Relaxed crystal structures

NiGaSi (Pnma), relaxed in r2SCAN:
{"group": "Pnma", "cell": {"a": 7.636, "b": 3.83, "c": 5.565}, "sites": [["Ga", "4c", -0.1046, 0.25, 0.1899], ["Ni", "4c", 0.1142, 0.25, 0.5047], ["Si", "4c", 0.8599, 0.25, 0.7439]]}
